Relaxed structures: Fm-3m VN(100) on Pm-3m SrTiO3(100)

2 cells of VN(100) on 1 of SrTiO3(100), with [010] along [010]; the film is strained by −4.8% and −4.8% in the plane and +3.2% along its normal. The learned potential PET-MAD placed the film on the substrate, for up to three pairs of terminations. DFT then relaxed up to 6 Å on each side of the interface, with the rest of the substrate held and the rest of the film rigid, and the same atoms of each slab alone.

The strained slab of Fm-3m VN(100) alone (12 N and 12 V atoms), relaxed in r2SCAN+rVV10:
24
Lattice="3.902 0 0 0 3.902 0 0 0 24" pbc="T T F"
N 2 1.888 6.317
N 0.051 3.839 6.316
V 0.044 1.887 6.619
V 2.006 3.839 6.619
V 1.999 1.889 8.49
V 0.052 3.84 8.49
N 0.05 1.889 8.576
N 2.002 3.84 8.575
N 2.001 1.889 10.627
N 0.05 3.84 10.626
V 0.048 1.887 11.103
V 2.004 3.838 11.103
N 0.048 1.898 13.034
V 1.999 1.898 13.034
V 0.048 3.849 13.034
N 1.999 3.849 13.034
N 2.002 1.893 15.108
N 0.051 3.844 15.108
V 0.05 1.893 15.338
V 2.001 3.845 15.338
V 2 1.904 17.133
V 0.049 3.855 17.133
N 0.05 1.904 17.433
N 2.001 3.855 17.433

The interface (12 N, 15 O, 5 Sr, 5 Ti and 12 V atoms), relaxed in r2SCAN+rVV10:
49
Lattice="3.902 0 0 0 3.902 0 0 0 44.8" pbc="T T F"
O 1.989 0.034 7.134
O 0.046 1.979 7.14
Ti 1.89 1.905 7.228
Sr 3.867 3.886 8.968
O 1.97 1.957 9.069
O 1.979 0.001 11.02
Ti 1.908 1.948 11.036
O 0.022 1.952 11.019
Sr 0 0 12.958
O 1.951 1.951 12.958
O 1.951 0 14.909
O 0 1.951 14.909
Ti 1.951 1.951 14.909
Sr 0 0 16.86
O 1.951 1.951 16.86
O 1.951 0 18.811
O 0 1.951 18.811
Ti 1.951 1.951 18.811
Sr 3.901 0 20.712
O 1.952 1.951 20.755
O 1.952 0 22.693
O 0.001 1.951 22.693
Ti 1.948 1.952 22.742
Sr 3.897 0.001 24.419
O 1.955 1.951 24.67
N 1.959 0 26.806
N 0.007 1.951 26.806
V 1.958 1.951 26.886
V 0.009 0.001 27.303
V 1.957 0 28.968
V 0.007 1.95 28.966
N 1.96 1.951 29.081
N 0.005 3.901 29.236
N 0.007 1.949 31.155
N 1.956 3.9 31.153
V 1.957 1.947 31.585
V 0.005 3.897 31.563
N 0.006 0.005 33.504
V 1.957 0.005 33.504
V 0.006 1.956 33.504
N 1.957 1.956 33.504
N 1.959 0 35.578
N 0.008 1.951 35.578
V 0.008 0.001 35.808
V 1.959 1.952 35.808
V 1.958 0.011 37.602
V 0.007 1.962 37.602
N 0.008 0.011 37.903
N 1.959 1.962 37.903
